Relaxed crystal structures

LaNi3Zn2 (P6/mmm), relaxed in r2SCAN:
{"group": "P6/mmm", "cell": {"a": 5.242, "c": 3.841}, "sites": [["La", "1a", 0, 0, 0], ["Ni", "3g", 0.5, 0, 0.5], ["Zn", "2c", "1/3", "2/3", 0]]}

LuCo3Ni2 (P6/mmm), relaxed in r2SCAN:
{"group": "P6/mmm", "cell": {"a": 4.801, "c": 3.988}, "sites": [["Lu", "1a", 0, 0, 0], ["Co", "3g", 0.5, 0, 0.5], ["Ni", "2c", "1/3", "2/3", 0]]}
